Relaxed structures from a DFT study of Zn on Ga's site at the As core of the 90° Shockley partial in GaAs (F-43m)

They can include metastable forms and reference structures, such as a clean host or a free molecule. Learned potentials proposed many of the starting structures, and made any amorphous part.

The defect in the dipole's cell (As288Ga287Zn, charge -1), relaxed in r2SCAN:
576
Lattice="19.6274 -19.6999 0.0151 21.968 19.6999 -0.0305 0 0 16.0337" pbc="T T T"
Ga 22.717 -15.998 0.009
As 15.673 -13.536 0.009
As 22.621 -13.54 0.006
Ga 17.993 -12.714 0.011
As 17.967 -10.252 0.007
As 10.981 -10.246 0.022
Ga 20.287 -9.436 0.005
As 20.326 -6.976 0.005
As 27.208 -6.987 -0.002
Ga 22.644 -6.152 0.001
Ga 29.512 -6.188 0.018
Ga 8.596 -6.112 0.017
As 36.225 -3.801 -0.01
As 8.503 -3.656 0.016
As 22.769 -3.692 -0.001
As 29.581 -3.733 0.011
Ga 3.807 -2.864 0.014
Ga 18.194 -2.868 -0.001
As 18.538 -0.424 -0.001
Ga 1.101 0.414 0.022
As 35.424 2.813 -0.008
As 21.145 2.87 -0.005
Ga 16.643 3.749 -0.002
Ga 23.477 3.706 -0.008
Ga 37.73 3.701 -0.015
As 30.597 6.122 0.037
As 16.712 6.184 0.005
As 23.585 6.162 -0.003
Ga 19.005 6.99 -0.002
Ga 25.916 6.976 0.001
Ga 32.936 6.962 -0.003
As 12.133 9.409 -0.014
As 19.024 9.435 0.003
As 25.948 9.438 -0.002
Ga 14.429 10.208 0.025
Ga 21.32 10.264 -0.006
Ga 28.273 10.266 0.01
As 21.279 12.719 -0.009
As 28.246 12.73 -0.006
Ga 16.686 13.464 -0.007
Ga 23.581 13.544 -0.012
As 23.471 15.999 -0.021
Ga 18.842 16.799 -0.018
As 3.444 -0.414 0.078
Ga 7.907 0.398 0.056
Ga 30.6 3.636 0.059
As 14.402 12.644 0.067
Ga 31.892 -2.97 0.228
Ga 13.89 0.617 0.268
As 32.456 -0.593 0.729
Ga 11.645 0.608 1.3
As 34.734 -0.626 1.749
Ga 12.18 -6.047 1.942
As 12.242 -3.565 1.851
As 28.803 -0.471 1.944
Ga 24.336 0.424 1.926
As 10.97 2.93 1.893
Ga 8.703 7.01 1.943
As 16.972 -16.818 2.008
Ga 19.276 -15.988 2.014
As 19.166 -13.534 2.011
As 26.044 -13.507 1.987
Ga 14.465 -12.748 2.014
Ga 21.472 -12.717 2.008
As 14.465 -10.262 2.008
As 21.439 -10.261 2.006
As 28.306 -10.259 1.987
Ga 30.615 -9.507 2
Ga 9.818 -9.384 2.03
Ga 16.799 -9.434 2.013
Ga 23.741 -9.433 2.005
As 30.608 -7.081 2.007
As 16.842 -6.965 2.018
As 23.772 -6.981 2.004
As 9.829 -6.892 2.017
Ga 19.179 -6.153 2.01
Ga 26.078 -6.172 1.999
As 5.023 -3.667 2.026
As 19.309 -3.692 2.015
As 26.173 -3.716 1.995
Ga 35.107 -3.041 2.015
Ga 21.647 -2.858 1.999
Ga 28.478 -2.926 2.006
Ga 14.687 -2.808 1.977
As 21.978 -0.41 1.982
Ga 17.504 0.41 2.03
Ga 39.266 0.428 1.972
As 4.235 2.872 1.998
As 17.719 2.868 2.003
As 24.641 2.873 1.986
Ga 34.141 3.56 2.001
Ga 20.022 3.697 2.002
Ga 27.017 3.667 1.99
Ga 6.489 3.752 1.959
Ga 13.212 3.818 1.967
As 27.091 6.139 2
As 34.097 6.069 1.992
As 13.27 6.237 2
As 20.13 6.152 2.002
Ga 15.575 6.984 2.009
Ga 22.438 6.986 2.002
Ga 29.437 6.954 2.042
As 15.581 9.418 2.025
As 22.473 9.445 2.001
As 29.461 9.441 2.017
Ga 17.871 10.238 2.009
Ga 24.788 10.272 2.001
As 17.831 12.684 2.009
As 24.76 12.733 1.996
Ga 20.114 13.524 1.997
Ga 27.078 13.573 2.001
As 20.003 15.976 1.985
Ga 22.281 16.816 1.982
As 21.955 19.273 1.987
Ga 32.894 -6.302 2.117
Ga 7.344 -2.79 2.063
As 15.213 -0.399 2.058
Ga 4.645 0.423 2.064
As 31.698 2.768 2.128
As 32.856 -3.878 2.241
As 7.03 -0.337 2.201
Ga 31.062 0.37 2.458
As 11.757 -0.36 3.631
Ga 11.193 -2.749 3.912
As 38.074 -0.431 3.918
Ga 27.654 0.405 3.894
Ga 35.685 0.404 3.873
Ga 9.857 3.8 3.922
As 9.846 6.231 3.94
As 20.434 -16.824 4.017
Ga 22.726 -15.996 4.02
As 15.672 -13.545 4.014
As 22.616 -13.545 4.013
Ga 17.994 -12.721 4.013
Ga 24.908 -12.723 4.006
As 10.981 -10.261 4.026
As 17.97 -10.261 4.012
As 24.865 -10.277 4.006
Ga 27.161 -9.478 3.996
Ga 13.304 -9.387 4.004
Ga 20.289 -9.442 4.01
As 20.329 -6.984 4.009
As 27.16 -7.045 4.004
As 13.324 -6.897 3.982
Ga 29.47 -6.331 4.01
Ga 22.643 -6.154 4.005
Ga 15.682 -6.109 4.019
Ga 8.674 -5.998 4.027
As 29.461 -3.916 3.999
As 36.238 -3.775 4.037
As 22.765 -3.699 4.001
As 15.78 -3.642 4.028
As 8.7 -3.49 4.03
Ga 3.782 -2.875 4.019
Ga 25.081 -2.875 3.995
Ga 18.164 -2.849 4.016
As 3.441 -0.421 4.017
As 25.352 -0.422 3.97
Ga 1.123 0.42 3.995
Ga 14.056 0.395 4.045
Ga 20.876 0.419 4.019
As 28.152 2.83 4.023
As 14.286 2.869 3.955
As 21.158 2.871 4.002
As 35.408 2.851 3.993
As 7.572 2.998 3.988
Ga 16.581 3.682 4
Ga 23.491 3.702 3.994
Ga 37.744 3.694 3.977
As 16.682 6.137 4.011
As 23.598 6.164 4
Ga 32.941 6.943 4.005
Ga 12.136 7.016 4.002
Ga 18.982 6.959 4.005
Ga 25.929 6.987 4
As 12.129 9.442 4.009
As 19.012 9.41 4.008
As 25.971 9.459 4.001
Ga 14.44 10.192 4.039
Ga 21.308 10.25 4.005
Ga 28.301 10.307 4.012
As 21.271 12.705 4.001
As 28.306 12.791 4
Ga 16.689 13.478 4.022
Ga 23.571 13.533 3.997
As 23.454 15.987 3.988
Ga 18.849 16.817 3.983
As 18.526 -0.407 4.073
Ga 30.577 3.61 4.125
As 30.595 6.1 4.072
As 14.423 12.618 4.082
Ga 31.674 -3.043 4.243
Ga 8.07 0.608 4.287
As 31.15 -0.641 4.783
Ga 10.309 0.599 5.324
As 28.845 -0.623 5.763
As 34.776 -0.482 5.93
Ga 39.245 0.417 5.929
As 10.94 2.922 5.904
As 16.953 -16.826 6.017
Ga 19.265 -15.999 6.02
As 19.157 -13.542 6.021
As 26.043 -13.505 6.024
Ga 14.504 -12.705 6.019
Ga 21.465 -12.725 6.019
As 21.43 -10.269 6.017
As 28.309 -10.261 6.001
As 14.483 -10.235 6.006
Ga 30.61 -9.483 6.029
Ga 9.818 -9.392 6.03
Ga 16.815 -9.425 6.014
Ga 23.732 -9.445 6.009
As 30.604 -7.054 6.038
As 16.855 -6.965 6.009
As 23.756 -6.995 6.012
As 9.828 -6.9 6.028
Ga 19.189 -6.153 6.012
Ga 26.062 -6.204 6.01
Ga 12.176 -6.051 6.007
As 26.129 -3.758 6.01
As 4.998 -3.696 6.014
As 19.319 -3.698 6.007
As 12.23 -3.563 6.004
Ga 28.429 -3.028 5.987
Ga 21.656 -2.865 6.007
Ga 35.077 -2.946 6.021
Ga 7.305 -2.809 6.013
As 21.989 -0.418 6.015
Ga 24.308 0.437 5.994
As 4.23 2.877 6.012
As 17.697 2.864 6.01
As 24.623 2.883 6.007
Ga 13.232 3.712 5.968
Ga 20.015 3.685 6.003
Ga 26.982 3.698 6.001
Ga 34.234 3.684 6.038
Ga 6.496 3.755 6.017
As 20.124 6.144 6.008
As 34.151 6.15 6.011
As 13.257 6.16 5.99
As 27.079 6.16 6.013
Ga 8.708 7 5.962
Ga 15.555 6.956 6.018
Ga 22.436 6.975 6.004
Ga 29.424 6.973 6.049
As 15.575 9.397 6.04
As 22.47 9.433 6.006
As 29.456 9.453 6.023
Ga 17.869 10.218 6.013
Ga 24.784 10.258 6.004
As 17.84 12.662 6.014
As 24.751 12.717 5.999
Ga 20.116 13.528 6.004
Ga 27.065 13.551 5.997
As 20.005 15.986 5.992
Ga 22.285 16.826 5.991
As 21.973 19.285 5.967
Ga 32.9 -6.291 6.095
Ga 14.642 -2.781 6.055
As 6.749 -0.4 6.093
Ga 4.469 0.414 6.054
Ga 17.327 0.418 6.069
As 32.865 -3.859 6.176
As 14.933 -0.331 6.196
As 31.906 2.822 6.153
Ga 32.548 0.437 6.471
As 10.199 -0.386 7.635
Ga 10.815 -2.773 7.911
As 25.503 -0.421 7.936
Ga 27.897 0.416 7.897
Ga 35.922 0.384 7.892
Ga 9.872 3.769 7.924
As 20.426 -16.826 8.027
Ga 22.718 -15.998 8.026
As 15.675 -13.533 8.028
As 22.621 -13.54 8.023
Ga 17.996 -12.712 8.028
Ga 24.904 -12.681 8.015
As 10.98 -10.252 8.039
As 17.968 -10.251 8.024
As 24.878 -10.237 8.015
Ga 13.313 -9.416 8.015
Ga 20.288 -9.436 8.022
Ga 27.183 -9.438 8.004
As 20.325 -6.976 8.022
As 27.203 -6.991 8.016
As 13.355 -6.942 7.99
Ga 22.643 -6.153 8.018
Ga 29.508 -6.199 8.037
Ga 8.596 -6.113 8.033
Ga 15.704 -6.139 8.016
As 36.225 -3.796 8.009
As 8.503 -3.656 8.033
As 15.833 -3.683 8.011
As 22.766 -3.693 8.016
As 29.564 -3.742 8.032
Ga 3.809 -2.864 8.031
Ga 18.194 -2.869 8.016
Ga 25.086 -2.863 8.01
As 18.536 -0.425 8.015
As 38.223 -0.438 7.967
Ga 1.105 0.415 8.037
Ga 20.857 0.42 7.999
As 35.439 2.823 8.025
As 7.628 2.879 7.998
As 21.144 2.869 8.011
As 28.187 2.857 7.983
As 14.36 2.999 8.006
Ga 16.643 3.749 8.016
Ga 23.476 3.706 8.01
Ga 37.749 3.706 8.007
As 30.6 6.105 8.048
As 9.84 6.203 7.96
As 16.712 6.184 8.023
As 23.584 6.162 8.014
Ga 12.139 6.978 7.991
Ga 19.006 6.988 8.015
Ga 25.914 6.977 8.018
Ga 32.939 6.955 8.02
As 12.133 9.408 8.003
As 19.025 9.434 8.02
As 25.948 9.439 8.015
Ga 14.43 10.205 8.044
Ga 21.321 10.263 8.011
Ga 28.273 10.267 8.026
As 21.281 12.718 8.008
As 28.246 12.731 8.01
Ga 16.686 13.463 8.01
Ga 23.583 13.544 8.005
As 23.473 15.999 7.995
Ga 18.845 16.798 7.999
As 3.446 -0.414 8.094
Ga 7.908 0.398 8.073
Ga 30.593 3.615 8.111
As 14.403 12.642 8.089
Ga 31.877 -3.014 8.239
Ga 13.89 0.617 8.285
As 32.427 -0.624 8.752
Ga 11.645 0.608 9.317
As 34.721 -0.614 9.774
As 12.243 -3.565 9.867
Ga 24.327 0.426 9.948
As 10.97 2.93 9.91
As 16.974 -16.818 10.032
Ga 19.278 -15.987 10.033
As 19.166 -13.534 10.029
As 26.044 -13.507 10.004
Ga 14.465 -12.748 10.035
Ga 21.472 -12.717 10.026
As 14.465 -10.263 10.026
As 21.439 -10.261 10.023
As 28.306 -10.26 10.004
Ga 30.616 -9.508 10.017
Ga 9.817 -9.384 10.046
Ga 16.799 -9.434 10.031
Ga 23.741 -9.434 10.022
As 30.607 -7.082 10.026
As 16.841 -6.965 10.035
As 23.77 -6.982 10.021
As 9.829 -6.892 10.032
Ga 19.178 -6.153 10.028
Ga 26.075 -6.174 10.017
Ga 12.179 -6.047 9.959
As 5.024 -3.667 10.043
As 19.308 -3.693 10.032
As 26.169 -3.718 10.013
Ga 35.101 -3.034 10.03
Ga 21.646 -2.859 10.018
Ga 28.473 -2.93 10.035
Ga 14.687 -2.808 9.994
As 28.789 -0.475 9.958
As 21.973 -0.411 9.999
Ga 17.504 0.41 10.047
Ga 39.271 0.429 9.988
As 4.235 2.872 10.015
As 17.719 2.867 10.02
As 24.639 2.873 10.002
Ga 34.143 3.559 10.036
Ga 20.022 3.696 10.02
Ga 27.015 3.669 10.017
Ga 6.489 3.752 9.976
Ga 13.212 3.819 9.984
As 27.09 6.141 10.016
As 34.097 6.068 10.016
As 13.27 6.237 10.017
As 20.13 6.152 10.02
Ga 8.703 7.009 9.96
Ga 15.575 6.984 10.027
Ga 22.438 6.986 10.019
As 15.581 9.419 10.044
As 22.473 9.444 10.018
As 29.461 9.44 10.028
Ga 17.871 10.238 10.024
Ga 24.788 10.272 10.018
As 17.832 12.683 10.024
As 24.761 12.733 10.013
Ga 20.115 13.523 10.013
Ga 27.078 13.573 10.018
As 20.004 15.975 10.001
Ga 22.282 16.816 9.997
As 21.958 19.273 9.999
Ga 32.891 -6.297 10.136
Ga 7.345 -2.79 10.08
As 15.213 -0.399 10.075
Ga 4.646 0.423 10.081
Ga 29.437 6.953 10.056
As 7.03 -0.337 10.218
As 31.699 2.763 10.164
As 32.849 -3.87 10.266
Ga 31.034 0.372 10.505
As 11.757 -0.36 11.648
Ga 11.193 -2.748 11.928
As 38.081 -0.433 11.927
Ga 27.65 0.407 11.917
Ga 35.692 0.395 11.941
Ga 9.857 3.8 11.939
As 20.434 -16.825 12.035
Ga 22.726 -15.997 12.038
As 15.67 -13.547 12.034
As 22.616 -13.546 12.03
Ga 17.992 -12.722 12.031
Ga 24.907 -12.724 12.023
As 10.981 -10.256 12.042
As 17.97 -10.261 12.03
As 24.865 -10.277 12.023
Ga 27.16 -9.479 12.014
Ga 13.304 -9.385 12.022
Ga 20.289 -9.443 12.027
As 20.329 -6.984 12.026
As 27.159 -7.046 12.021
As 13.325 -6.895 11.999
Ga 29.468 -6.33 12.029
Ga 22.643 -6.154 12.023
Ga 15.682 -6.108 12.037
Ga 8.674 -5.997 12.044
As 29.467 -3.92 12.018
As 36.236 -3.776 12.049
As 22.764 -3.699 12.019
As 15.781 -3.642 12.046
As 8.7 -3.49 12.047
Ga 3.782 -2.876 12.035
Ga 25.08 -2.874 12.015
Ga 18.164 -2.849 12.034
As 3.441 -0.421 12.033
As 25.349 -0.421 11.986
Ga 1.123 0.42 12.012
Ga 20.876 0.419 12.039
As 28.158 2.833 12.039
As 35.4 2.845 12.027
As 14.286 2.869 11.972
As 21.157 2.871 12.019
As 7.573 2.998 12.005
Ga 16.581 3.682 12.017
Ga 23.49 3.701 12.012
Ga 37.733 3.691 11.999
As 16.682 6.137 12.028
As 9.846 6.232 11.957
As 23.599 6.164 12.017
Ga 32.937 6.948 12.028
Ga 12.136 7.017 12.019
Ga 18.982 6.959 12.022
Ga 25.93 6.988 12.019
As 12.129 9.443 12.026
As 19.011 9.411 12.024
As 25.971 9.459 12.018
Ga 21.308 10.25 12.022
Ga 28.302 10.306 12.026
As 21.271 12.705 12.018
As 28.306 12.791 12.016
Ga 16.687 13.481 12.035
Ga 23.571 13.533 12.013
As 23.454 15.987 12.004
Ga 18.847 16.816 11.997
As 18.527 -0.407 12.091
Ga 14.056 0.395 12.062
As 30.591 6.112 12.081
Ga 14.437 10.199 12.057
As 14.419 12.626 12.101
Ga 30.588 3.627 12.172
Ga 31.663 -3 12.263
Ga 8.069 0.608 12.305
As 31.191 -0.613 12.809
Ga 10.308 0.599 13.342
As 28.864 -0.627 13.759
As 34.744 -0.502 13.949
Ga 39.243 0.412 13.947
As 10.94 2.922 13.92
As 16.949 -16.829 14.034
Ga 19.26 -16.001 14.037
As 19.156 -13.544 14.038
As 26.043 -13.505 14.041
Ga 14.5 -12.701 14.036
Ga 21.464 -12.726 14.036
As 21.43 -10.269 14.034
As 28.309 -10.26 14.018
As 14.484 -10.232 14.022
Ga 30.611 -9.48 14.047
Ga 9.818 -9.389 14.047
Ga 16.815 -9.423 14.031
Ga 23.732 -9.445 14.026
As 16.856 -6.963 14.026
As 23.757 -6.995 14.029
As 9.828 -6.897 14.045
Ga 19.19 -6.152 14.029
Ga 26.062 -6.202 14.027
Ga 12.176 -6.049 14.024
As 26.133 -3.758 14.027
As 4.998 -3.697 14.031
As 19.32 -3.697 14.024
As 12.23 -3.562 14.021
Ga 28.433 -3.023 14.002
Ga 21.657 -2.864 14.025
Ga 35.088 -2.927 14.034
Ga 7.305 -2.809 14.03
As 21.993 -0.418 14.034
Ga 24.314 0.436 14.015
As 4.231 2.877 14.03
As 17.698 2.864 14.027
As 24.624 2.882 14.024
Ga 13.232 3.712 13.985
Ga 20.016 3.686 14.02
Ga 26.984 3.695 14.017
Ga 6.496 3.755 14.034
As 20.125 6.145 14.025
As 13.257 6.161 14.006
As 27.081 6.16 14.03
As 34.151 6.154 14.028
Ga 8.708 7.001 13.979
Ga 15.555 6.958 14.034
Ga 22.437 6.975 14.021
As 22.47 9.434 14.023
As 29.456 9.457 14.039
Ga 17.868 10.22 14.029
Ga 24.785 10.258 14.022
As 17.837 12.664 14.028
As 24.75 12.717 14.016
Ga 20.113 13.529 14.02
Ga 27.065 13.55 14.014
As 20.002 15.985 14.008
Ga 22.283 16.825 14.007
As 21.973 19.285 13.982
As 30.606 -7.052 14.055
Ga 32.896 -6.267 14.113
Ga 14.642 -2.78 14.072
As 6.748 -0.4 14.11
Ga 4.467 0.413 14.072
Ga 17.328 0.419 14.087
Ga 34.18 3.683 14.055
Ga 29.425 6.979 14.065
As 15.574 9.399 14.055
As 32.868 -3.839 14.191
As 14.933 -0.33 14.213
As 31.872 2.816 14.159
Zn 32.555 0.479 14.507
As 10.198 -0.386 15.652
Ga 10.815 -2.773 15.928
Ga 27.927 0.412 15.892
Ga 35.915 0.368 15.877
Ga 9.872 3.77 15.941
As 20.425 -16.826 16.043
Ga 24.904 -12.68 16.032
As 24.88 -10.236 16.032
Ga 13.314 -9.413 16.031
Ga 27.184 -9.434 16.021
As 13.356 -6.939 16.007
Ga 15.705 -6.138 16.033
As 15.834 -3.682 16.028
Ga 25.09 -2.86 16.024
As 25.521 -0.42 15.954
As 38.222 -0.439 15.986
Ga 20.859 0.42 16.016
As 7.628 2.879 16.014
As 28.194 2.858 15.996
As 14.36 2.999 16.023
As 9.84 6.203 15.977
Ga 12.138 6.979 16.008
